Relaxed structures from a DFT study of these cases:
- Ti on Ga's site with added H near the interface of amorphous HfO2 on amorphous InGa3Zn2O8
- Ti on Ga's site near the interface of amorphous HfO2 on amorphous InGa3Zn2O8

They can include metastable forms and reference structures, such as a clean host or a free molecule. Learned potentials proposed many of the starting structures, and made any amorphous part.

A periodic cell (Ga29HHf40In10O160TiZn20, charge +2), relaxed in r2SCAN:
261
Lattice="11 0 0 0 11 0 0 0 25.96" pbc="T T T"
O 6.35 8.379 0.007
Ga 0.915 4.905 0.154
O 0.686 1.434 0.485
Ga 1.859 9.391 0.561
O 4.405 10.94 0.648
O 4.574 5.739 0.762
O 10.333 5.861 0.942
O 0.545 8.115 0.852
O 3.478 8.453 0.913
Zn 4.889 1.84 0.951
In 9.774 2.424 1.08
O 7.778 9.933 1.338
O 1.887 5.588 1.628
O 7.258 5.84 1.729
Zn 7.369 0.821 1.768
Zn 7.17 7.948 1.791
In 9.85 9.783 1.882
Zn 5.761 4.561 2.039
O 1.082 10.384 1.954
O 3.262 1.966 2.11
O 6.273 2.612 2.149
Ga 4.584 9.76 2.102
Ga 1.481 1.309 2.206
Zn 2.737 3.845 2.305
Ga 0.531 6.802 2.281
O 9.118 7.751 2.398
O 9.414 0.856 2.5
O 8.969 3.689 2.527
In 3.516 6.794 2.45
O 0.885 3.133 2.61
Ga 8.983 5.57 2.559
O 5.334 8.074 2.822
O 5.857 0.036 3.008
O 1.738 7.854 3.206
O 4.175 4.762 3.315
O 3.402 10.165 3.468
Zn 7.6 2.909 3.61
O 10.684 5.769 3.578
Zn 4.152 1.019 3.673
Ga 1.551 9.672 3.727
O 1.203 0.715 4.083
Ga 0.409 4.145 4.103
O 10.344 9.616 4.054
O 8.26 5.996 4.32
In 10.116 0.786 4.549
Ga 6.798 10.591 4.508
In 9.144 7.885 4.573
O 3.673 6.897 4.718
Ga 5.56 7.801 4.68
O 7.177 8.827 4.733
O 8.064 0.906 4.995
O 10.378 2.95 5.088
O 6.713 3.535 5.141
Ga 3.675 5.022 5.114
O 3.695 1.991 5.213
O 1.841 4.691 5.222
Ga 7.359 5.157 5.64
O 1.694 9.346 5.6
O 5.939 6.318 5.699
Ga 2.836 7.994 5.94
O 5.863 0.205 5.984
In 1.979 1.119 5.997
Zn 5.153 2.789 6.13
O 4.623 8.648 6.296
O 10.836 0.249 6.614
O 9.842 7.746 6.554
Zn 0.055 9.233 6.669
Ga 7.459 1.041 6.799
O 4.156 4.419 6.829
Ga 10.521 3.246 6.896
Ga 4.753 10.308 7.117
Zn 1.658 5.202 7.174
O 1.224 2.584 7.292
O 8.125 5.168 7.342
O 2.143 7.155 7.415
Zn 5.638 7.184 7.366
O 3.045 10.954 7.434
O 10.77 4.963 7.458
O 9.136 2.227 7.623
O 6.347 2.277 7.597
Ga 9.544 6.364 7.764
O 8.263 10.668 7.819
Ga 9.889 0.508 8.235
O 7.185 7.635 8.379
In 7.742 3.554 8.68
Ga 4.326 4.476 8.745
O 0.379 9.653 8.694
O 5.705 10.392 8.671
O 4.562 6.492 8.82
Zn 1.987 2.195 8.944
Ga 7.331 9.376 8.938
Ga 2.185 10.136 8.872
O 2.486 5.138 9.195
Ga 2.827 7.143 9.175
Zn 5.51 1.366 9.256
O 3.899 2.66 9.258
O 9.977 6.858 9.515
O 3.436 8.95 9.487
O 6.061 4.509 9.639
Ga 10.531 8.596 10.021
O 2.16 0.513 10.062
O 9.913 0.865 10.063
O 7.224 1.935 10.062
In 6.263 6.606 10.136
O 8.779 9.306 10.215
O 0.943 2.787 10.52
O 8.849 4.185 10.473
O 1.39 7.57 10.467
H 0.969 6.676 10.671
O 6.274 8.798 10.665
Ga 1.791 4.381 10.757
Ga 4.662 9.734 10.773
O 4.987 0.539 11.024
Ga 8.29 0.796 11.015
Zn 0.591 0.38 11.118
O 0.421 5.385 11.331
Ti 9.498 5.786 11.301
O 7.997 6.787 11.326
In 3.462 1.842 11.374
Zn 7.118 3.418 11.494
O 3.303 3.919 11.708
O 0.078 9.497 11.744
O 5.021 6.542 11.833
Ga 7.808 8.687 11.809
In 10.209 2.942 11.892
O 7.888 10.551 12.331
O 4.101 9.18 12.435
O 8.216 2.034 12.51
Ga 4.511 4.987 12.543
Ga 1.051 8.097 12.58
O 10.803 1.08 12.723
O 10.402 7.141 12.782
O 5.925 3.835 12.873
O 9.489 4.704 12.915
O 2.585 0.941 12.992
O 2.126 6.556 12.985
O 0.911 3.541 13.227
Zn 5.473 7.946 13.151
Zn 9.854 10.432 13.166
O 7.4 8.101 13.524
Hf 0.406 5.446 13.618
Zn 3.22 10.213 13.709
Hf 7.195 0.878 14.102
Hf 1.238 1.806 14.224
O 1.749 8.703 14.268
O 4.289 5.252 14.419
Zn 8.375 6.78 14.563
O 5.399 1.929 14.803
Hf 3.075 6.968 14.786
O 8.729 10.71 14.76
Hf 5.739 3.945 14.989
O 4.829 7.96 14.998
O 10.494 2.477 15.211
O 7.422 5.011 15.18
O 6.036 10.54 15.233
O 0.437 0.113 15.251
O 1.637 5.592 15.308
O 10.09 5.744 15.304
O 8.001 2.179 15.388
O 2.462 2.563 15.594
O 3.077 10.621 15.578
Hf 9.154 3.973 15.784
Hf 9.682 0.87 16.085
Hf 4.63 0.685 16.282
O 7.819 7.56 16.347
Hf 1.301 9.56 16.273
Hf 6.156 8.796 16.383
O 2.503 7.687 16.651
O 10.833 8.003 16.68
O 5.561 4.071 17
Hf 0.677 6.163 16.995
O 0.061 4.039 17.073
Hf 1.945 3.113 17.38
O 10.237 10.363 17.463
O 6.072 1.256 17.637
O 8.485 4.405 17.583
O 5.397 7.287 17.615
O 4.862 9.878 17.651
Hf 6.847 5.774 17.789
Hf 9.108 8.466 17.792
O 7.503 9.734 17.823
O 3.596 1.914 17.91
O 9.463 1.867 17.878
O 2.259 5.019 18.008
O 2.172 10.048 17.973
Hf 3.597 8.2 18.422
O 1.054 1.689 18.5
Hf 5.396 2.913 18.768
O 8.209 6.89 18.812
Hf 10.07 3.673 18.896
O 10.756 5.803 18.863
O 1.643 7.633 19.086
Hf 6.55 0.048 19.247
Hf 10.201 0.457 19.207
Hf 2.765 0.49 19.358
O 6.088 4.9 19.388
O 10.119 8.479 19.568
O 3.819 6.563 19.702
O 7.014 2.18 19.807
Hf 1.795 5.734 19.931
O 4.741 0.969 19.99
O 3.429 9.518 20.08
O 8.469 10.848 20.098
O 0.811 3.9 20.203
O 8.858 4.546 20.207
O 0.846 10.826 20.238
O 9.954 2.114 20.441
O 4.287 3.472 20.4
Hf 9.479 6.505 20.467
Hf 0.919 8.818 20.594
O 6.233 9.79 20.913
O 2.439 1.653 21.104
Hf 4.769 5.38 21.139
Hf 7.677 3.306 21.342
O 0.414 6.803 21.31
O 8.135 7.716 21.381
Hf 0.633 2.336 21.534
O 2.682 5.594 21.744
Hf 8.156 9.667 21.822
Hf 4.454 9.077 21.86
Hf 4.293 2.045 21.984
O 6.662 4.935 21.965
O 5.349 7.207 22.028
O 10.319 9.487 21.968
O 2.355 8.456 22.108
O 6.298 2.166 22.51
O 9.143 5.659 22.451
O 4.299 10.995 22.521
O 4.288 3.993 22.879
O 8.785 2.807 22.954
Hf 7.271 6.694 22.961
O 0.561 3.504 23.135
Hf 1.711 6.792 23.084
O 0.481 0.971 23.246
O 7.222 8.746 23.489
O 8.715 10.798 23.499
Hf 10.711 10.19 23.771
Hf 9.717 4.391 23.884
O 3.232 1.753 24.027
O 0.432 8.253 23.994
O 4.3 8.94 24.028
Hf 7.181 2.193 24.415
O 3.165 6.354 24.412
O 0.362 5.821 24.487
O 5.847 5.96 24.486
Hf 3.991 10.887 24.556
O 6.133 0.329 24.681
Hf 1.34 2.182 24.701
O 8.539 6.604 24.719
Hf 4.213 4.478 24.766
O 1.958 10.396 24.995
O 8.096 3.936 25.066
Hf 7.546 9.959 25.164
O 5.498 3.009 25.394
Hf 10.252 7.389 25.39
Hf 4.685 7.47 25.368
O 10.74 3.519 25.541
O 2.401 3.835 25.534
O 9.644 9.427 25.492
Zn 7.284 5.502 25.82
O 8.261 1.273 25.915

A periodic cell (Ga29HHf40In10O160TiZn20), relaxed in r2SCAN:
261
Lattice="11 0 0 0 11 0 0 0 25.96" pbc="T T T"
Ga 0.855 4.87 0.191
O 0.625 1.35 0.37
Ga 1.816 9.356 0.534
O 4.268 10.993 0.644
O 4.519 5.75 0.697
O 0.597 8 0.774
O 3.459 8.462 0.897
Zn 4.756 1.892 0.979
O 10.256 5.833 0.958
In 9.727 2.457 1.098
O 7.681 9.98 1.319
Zn 7.282 0.872 1.721
O 1.821 5.511 1.684
O 7.188 5.875 1.684
Zn 7.087 7.978 1.777
In 9.772 9.844 1.831
O 1.013 10.354 1.911
Zn 5.736 4.568 2.032
Ga 1.39 1.288 2.123
O 6.213 2.61 2.132
Ga 4.501 9.768 2.08
O 3.142 2.023 2.162
Ga 0.489 6.78 2.275
O 9.061 7.808 2.303
O 0.582 3.039 2.393
In 3.462 6.772 2.422
O 9.333 0.875 2.471
Ga 8.887 5.593 2.518
O 8.863 3.714 2.569
Zn 2.611 3.838 2.671
O 5.255 8.067 2.826
O 5.757 0.043 2.964
O 1.682 7.859 3.17
O 4.261 4.857 3.304
O 3.326 10.165 3.45
Zn 7.508 2.857 3.648
O 10.566 5.795 3.57
Zn 4.055 1.006 3.683
Ga 1.486 9.671 3.72
Ga 0.176 4.076 3.905
O 10.304 9.652 3.999
O 1.162 0.742 4.05
O 8.127 6.084 4.253
Ga 6.729 10.595 4.438
In 10.068 0.798 4.513
In 9.073 7.95 4.475
O 1.91 4.335 4.565
Ga 5.471 7.787 4.683
O 7.097 8.834 4.702
O 3.534 6.891 4.751
O 7.987 0.945 4.927
O 10.261 2.947 5.044
Ga 3.566 5.033 5.073
O 3.681 1.992 5.235
O 6.605 3.572 5.154
Ga 7.287 5.197 5.581
O 1.64 9.329 5.596
O 5.834 6.308 5.738
O 5.818 0.188 5.938
In 1.924 1.204 6.003
Ga 2.752 7.973 6.018
Zn 5.031 2.904 6.17
O 4.557 8.633 6.303
O 9.802 7.866 6.432
O 10.816 0.342 6.605
Ga 7.369 1.033 6.733
Zn 0.022 9.334 6.672
Ga 10.501 3.319 6.82
O 3.761 4.514 6.913
Ga 4.701 10.313 7.073
O 10.897 5.067 7.209
O 8.191 5.17 7.233
O 1.218 2.735 7.296
Zn 5.593 7.222 7.395
O 3.022 10.996 7.423
Zn 1.809 5.088 7.467
Ga 9.612 6.393 7.476
O 2.111 7.135 7.524
O 6.279 2.294 7.554
O 9.139 2.326 7.623
O 8.245 10.735 7.808
Ga 9.852 0.622 8.225
O 7.196 7.639 8.352
In 7.678 3.576 8.598
O 5.688 10.359 8.612
O 0.419 9.71 8.687
Ga 4.251 4.545 8.922
O 4.551 6.516 8.879
Ga 7.348 9.394 8.892
Ga 2.203 10.254 8.903
Zn 1.83 2.418 9.048
Zn 5.482 1.355 9.169
O 3.838 2.717 9.24
O 10.063 6.912 9.247
Ga 2.817 7.194 9.273
O 2.425 5.269 9.57
O 3.376 9.001 9.59
O 6.074 4.545 9.681
O 7.179 1.98 10.019
Ga 10.618 8.72 10.037
O 2.068 0.665 10.062
O 9.868 0.898 10.077
In 6.32 6.656 10.155
O 8.853 9.305 10.21
O 8.866 4.148 10.425
O 0.837 2.998 10.636
O 1.279 7.656 10.582
O 6.362 8.829 10.611
Ti 9.524 5.827 10.651
H 0.911 6.759 10.75
Ga 4.729 9.737 10.763
O 4.998 0.546 10.91
Ga 8.248 0.872 11.027
Zn 0.502 0.513 11.13
In 3.503 1.846 11.301
Ga 1.75 4.474 11.27
O 8.179 6.782 11.274
Zn 6.99 3.396 11.428
O 0.112 5.494 11.576
O 3.479 3.925 11.718
O 5.065 6.649 11.828
Ga 7.881 8.828 11.787
O 0.167 9.595 11.858
In 10.116 3.072 12.06
O 7.73 10.662 12.317
O 4.259 9.226 12.449
O 8.205 2.116 12.479
Ga 4.612 5.078 12.534
Ga 1.125 8.153 12.691
O 10.903 1.261 12.823
O 6.139 4.12 12.909
O 2.772 0.919 12.993
O 2.12 6.525 12.988
O 1.23 3.728 13.19
Zn 5.594 7.994 13.199
O 10.529 7.423 13.412
O 7.506 8.159 13.428
Zn 10.341 10.438 13.472
O 9.686 4.309 13.711
Hf 0.308 5.56 13.848
Zn 3.446 10.22 13.781
Hf 7.373 0.824 14.128
Hf 1.475 1.948 14.099
O 1.999 8.728 14.282
O 4.318 5.31 14.4
Zn 8.841 7.333 14.568
O 5.678 2.067 14.681
Hf 3.153 6.973 14.806
O 8.928 10.696 14.776
Hf 5.813 4.077 14.989
O 4.877 8.025 15.007
O 0.591 10.995 15.081
O 8.407 2.168 15.322
O 6.093 10.653 15.28
O 1.674 5.606 15.402
O 2.897 2.447 15.496
O 7.412 5.096 15.511
O 0.157 2.447 15.609
O 10.126 5.939 15.594
O 3.303 10.619 15.651
Hf 9.231 4.066 15.794
Hf 9.924 0.913 16.105
Hf 4.573 1.075 16.122
O 7.916 7.856 16.204
Hf 1.455 9.549 16.254
Hf 6.164 8.901 16.453
O 2.613 7.692 16.673
O 10.952 8.116 16.698
O 5.445 3.969 16.969
Hf 1.804 3.077 17.147
O 10.98 4.173 17.138
Hf 0.707 6.247 17.104
O 5.455 7.208 17.529
O 10.299 10.413 17.455
O 5.929 1.239 17.606
O 8.46 4.314 17.66
Hf 9.143 8.534 17.746
Hf 6.872 5.689 17.753
O 7.567 9.816 17.845
O 9.475 1.843 17.885
O 3.498 1.974 17.893
O 2.213 4.877 18.04
O 5.014 9.708 18.015
O 2.22 10.081 17.965
O 1.032 1.77 18.452
Hf 3.665 8.137 18.465
O 8.245 6.898 18.684
Hf 5.294 2.908 18.777
Hf 10.026 3.672 18.916
O 10.747 5.824 18.919
O 1.637 7.564 19.03
Hf 10.079 0.422 19.241
Hf 6.413 10.985 19.224
Hf 2.683 0.559 19.321
O 6.066 4.843 19.358
O 10.13 8.526 19.544
O 3.824 6.516 19.693
O 6.924 2.146 19.78
Hf 1.766 5.666 19.942
O 4.632 0.973 19.984
O 3.258 9.465 20.135
O 8.367 10.844 20.125
O 8.823 4.562 20.241
O 0.787 10.851 20.186
O 0.715 3.92 20.294
O 9.87 2.096 20.443
O 4.22 3.486 20.424
Hf 9.46 6.536 20.447
Hf 0.97 8.827 20.551
O 6.154 9.801 20.953
O 2.36 1.681 21.108
Hf 4.737 5.367 21.17
Hf 7.607 3.283 21.296
O 0.397 6.832 21.282
O 8.062 7.73 21.311
Hf 0.544 2.323 21.544
O 2.648 5.611 21.753
Hf 8.116 9.669 21.819
Hf 4.379 9.086 21.873
O 10.289 9.522 21.937
Hf 4.21 2.053 21.996
O 6.633 4.934 21.952
O 5.305 7.218 22.012
O 2.278 8.468 22.177
O 9.133 5.729 22.439
O 4.212 0.006 22.514
O 6.226 2.164 22.495
O 8.702 2.844 22.936
O 4.244 4.005 22.893
Hf 7.244 6.705 22.932
O 0.461 3.518 23.125
Hf 1.621 6.787 23.09
O 0.434 0.964 23.225
O 7.227 8.726 23.495
O 8.682 10.79 23.503
Hf 10.677 10.178 23.762
Hf 9.636 4.426 23.887
O 3.156 1.751 24.015
O 0.292 8.214 23.956
O 4.285 8.958 24.012
Hf 7.101 2.211 24.406
O 5.802 5.981 24.439
O 3.107 6.386 24.395
O 0.304 5.811 24.519
Hf 3.908 10.893 24.551
O 6.061 0.326 24.673
Hf 1.256 2.216 24.665
O 8.498 6.54 24.703
Hf 4.137 4.501 24.786
O 1.902 10.298 24.93
O 8.019 3.932 25.07
Hf 7.496 9.989 25.157
Hf 4.649 7.478 25.338
O 5.416 3.014 25.394
Hf 10.18 7.38 25.411
O 10.66 3.514 25.526
O 2.321 3.852 25.469
O 9.609 9.43 25.523
Zn 7.192 5.502 25.79
O 8.204 1.281 25.875
O 6.31 8.392 25.944

A periodic cell (Ga29HHf40In10O160TiZn20, charge +1, net moment 1 μB), relaxed in r2SCAN:
261
Lattice="11 0 0 0 11 0 0 0 25.96" pbc="T T T"
Ga 0.918 4.902 0.163
O 0.687 1.425 0.466
Ga 1.872 9.375 0.554
O 4.405 10.941 0.635
O 4.582 5.734 0.738
O 0.62 8.043 0.795
O 10.329 5.848 0.94
O 3.501 8.452 0.902
Zn 4.884 1.842 0.959
In 9.769 2.427 1.077
O 7.765 9.941 1.335
O 1.892 5.569 1.638
O 7.262 5.846 1.728
Zn 7.363 0.83 1.771
Zn 7.178 7.95 1.798
In 9.837 9.802 1.894
O 1.061 10.36 1.932
O 3.253 1.96 2.103
O 6.279 2.606 2.142
Zn 5.778 4.557 2.061
Ga 4.588 9.759 2.098
Ga 1.471 1.298 2.195
Zn 2.735 3.834 2.34
Ga 0.528 6.795 2.276
In 3.516 6.793 2.444
O 9.144 7.765 2.375
O 9.409 0.864 2.497
O 8.953 3.68 2.528
O 0.87 3.125 2.595
Ga 8.982 5.555 2.563
O 5.34 8.071 2.813
O 5.845 0.033 3.005
O 1.731 7.854 3.193
O 4.188 4.769 3.306
O 3.388 10.162 3.446
Zn 7.61 2.863 3.635
O 10.677 5.763 3.573
Zn 4.139 1.009 3.676
Ga 1.54 9.669 3.725
O 1.204 0.71 4.066
Ga 0.41 4.141 4.098
O 10.345 9.624 4.057
O 8.25 6.012 4.308
Ga 6.795 10.595 4.506
In 10.116 0.794 4.556
In 9.15 7.891 4.572
O 3.67 6.907 4.709
Ga 5.558 7.804 4.678
O 7.179 8.83 4.722
O 8.05 0.937 4.977
O 10.373 2.958 5.089
O 6.697 3.549 5.131
Ga 3.689 5.033 5.111
O 3.693 2.001 5.203
O 1.853 4.689 5.192
Ga 7.359 5.163 5.632
O 1.692 9.341 5.598
O 5.928 6.315 5.698
Ga 2.834 7.99 5.949
O 5.867 0.202 5.989
In 1.977 1.131 5.997
Zn 5.143 2.802 6.13
O 4.623 8.648 6.299
O 10.842 0.265 6.616
O 9.839 7.755 6.56
Zn 0.054 9.244 6.672
Ga 7.456 1.052 6.797
O 4.127 4.424 6.843
Ga 10.519 3.256 6.899
Ga 4.75 10.31 7.121
Zn 1.681 5.167 7.165
O 1.238 2.623 7.287
O 8.127 5.176 7.336
O 2.145 7.136 7.417
Zn 5.638 7.188 7.367
O 3.044 10.961 7.439
O 10.781 4.974 7.455
O 9.135 2.236 7.628
O 6.338 2.286 7.596
Ga 9.553 6.367 7.763
O 8.261 10.677 7.821
Ga 9.89 0.515 8.243
O 7.183 7.639 8.386
In 7.737 3.563 8.673
O 0.369 9.657 8.702
O 5.698 10.389 8.684
Ga 4.323 4.478 8.758
O 4.566 6.491 8.825
Zn 1.976 2.19 8.945
Ga 7.331 9.382 8.938
Ga 2.18 10.137 8.871
O 2.49 5.144 9.223
Ga 2.824 7.14 9.177
Zn 5.501 1.366 9.254
O 3.893 2.661 9.271
O 9.966 6.85 9.53
O 3.428 8.947 9.497
O 6.061 4.508 9.666
Ga 10.527 8.593 10.025
O 2.155 0.511 10.072
O 9.898 0.877 10.079
O 7.212 1.943 10.059
In 6.261 6.612 10.142
O 8.774 9.306 10.224
O 0.938 2.787 10.53
O 8.847 4.189 10.484
O 1.377 7.575 10.482
H 0.962 6.679 10.682
O 6.27 8.794 10.679
Ga 1.79 4.378 10.772
Ga 4.66 9.736 10.771
O 4.993 0.539 11.039
Ga 8.269 0.8 11.015
Zn 0.576 0.383 11.116
O 0.416 5.385 11.348
Ti 9.491 5.785 11.3
O 7.992 6.785 11.346
In 3.456 1.835 11.373
Zn 7.091 3.422 11.477
O 3.297 3.913 11.733
O 5.021 6.542 11.845
Ga 7.806 8.69 11.814
O 0.068 9.503 11.758
In 10.196 2.941 11.895
O 7.877 10.556 12.339
O 4.096 9.18 12.437
O 8.194 2.039 12.514
Ga 4.508 4.987 12.55
Ga 1.045 8.101 12.582
O 10.798 1.083 12.735
O 10.398 7.144 12.804
O 5.934 3.848 12.888
O 9.488 4.701 12.94
O 2.585 0.944 13.004
O 2.126 6.561 12.99
Zn 5.473 7.953 13.149
O 0.91 3.544 13.236
Zn 9.84 10.434 13.159
O 7.398 8.112 13.534
Hf 0.406 5.449 13.62
Zn 3.217 10.215 13.707
Hf 7.19 0.889 14.099
Hf 1.234 1.81 14.223
O 1.747 8.706 14.275
O 4.289 5.253 14.431
Zn 8.39 6.795 14.556
O 5.393 1.932 14.806
Hf 3.078 6.97 14.785
O 8.724 10.723 14.764
Hf 5.743 3.948 14.99
O 4.83 7.964 15.001
O 10.486 2.481 15.213
O 7.412 5.036 15.208
O 6.035 10.544 15.236
O 0.438 0.123 15.27
O 1.641 5.594 15.31
O 10.097 5.758 15.317
O 7.991 2.198 15.385
O 2.46 2.561 15.601
O 3.08 10.619 15.581
Hf 9.155 3.985 15.771
Hf 9.677 0.877 16.089
Hf 4.63 0.685 16.283
O 7.828 7.575 16.341
Hf 1.306 9.564 16.271
Hf 6.159 8.798 16.378
O 2.506 7.686 16.653
O 10.838 8.011 16.683
O 5.559 4.063 17.003
Hf 0.679 6.168 16.991
O 0.066 4.038 17.069
Hf 1.947 3.114 17.383
O 10.227 10.367 17.469
O 6.072 1.251 17.641
O 8.491 4.399 17.575
O 5.403 7.283 17.609
O 4.86 9.872 17.649
Hf 6.852 5.769 17.774
Hf 9.109 8.471 17.792
O 7.498 9.734 17.833
O 3.596 1.913 17.915
O 9.459 1.865 17.886
O 2.264 5.021 18.006
O 2.174 10.051 17.973
Hf 3.602 8.2 18.419
O 1.049 1.69 18.503
Hf 5.4 2.913 18.77
O 8.213 6.886 18.802
Hf 10.072 3.669 18.888
O 10.759 5.803 18.857
O 1.647 7.634 19.084
Hf 10.206 0.457 19.212
Hf 6.556 0.05 19.256
Hf 2.768 0.489 19.361
O 6.088 4.902 19.378
O 10.123 8.479 19.567
O 3.823 6.565 19.701
O 7.019 2.178 19.808
Hf 1.798 5.735 19.927
O 4.744 0.967 19.993
O 3.433 9.517 20.079
O 8.474 10.849 20.104
O 0.812 3.902 20.196
O 8.854 4.542 20.189
O 0.853 10.823 20.237
O 9.952 2.117 20.448
O 4.29 3.472 20.399
Hf 9.483 6.499 20.456
Hf 0.923 8.816 20.596
O 6.242 9.791 20.924
O 2.44 1.661 21.1
Hf 4.774 5.378 21.137
Hf 7.691 3.302 21.344
O 0.417 6.8 21.302
O 8.142 7.712 21.37
Hf 0.633 2.345 21.537
O 2.684 5.589 21.738
Hf 8.171 9.661 21.826
Hf 4.458 9.075 21.86
Hf 4.294 2.047 21.988
O 6.667 4.929 21.956
O 5.361 7.206 22.021
O 10.328 9.494 21.963
O 2.358 8.45 22.108
O 9.149 5.642 22.423
O 6.302 2.162 22.501
O 4.292 10.993 22.513
O 4.295 3.995 22.878
O 8.78 2.817 22.969
Hf 7.284 6.684 22.952
O 0.551 3.514 23.131
Hf 1.712 6.784 23.085
O 0.486 0.972 23.238
O 7.263 8.727 23.497
O 8.73 10.793 23.501
Hf 10.725 10.187 23.775
Hf 9.7 4.414 23.907
O 3.228 1.749 24.018
O 0.413 8.24 23.97
O 4.32 8.939 24.02
Hf 7.18 2.184 24.414
O 3.179 6.361 24.397
O 0.37 5.817 24.488
O 5.864 5.956 24.472
Hf 3.987 10.884 24.552
O 6.134 0.316 24.661
Hf 1.335 2.195 24.693
O 8.573 6.525 24.695
Hf 4.219 4.48 24.771
O 1.958 10.369 24.976
O 8.095 3.913 25.096
Hf 7.555 9.967 25.169
O 5.494 2.997 25.382
Hf 10.257 7.387 25.393
Hf 4.704 7.468 25.364
O 10.741 3.518 25.538
O 2.401 3.842 25.513
O 9.657 9.417 25.5
Zn 7.278 5.491 25.825
O 8.263 1.248 25.898
O 6.379 8.363 25.952
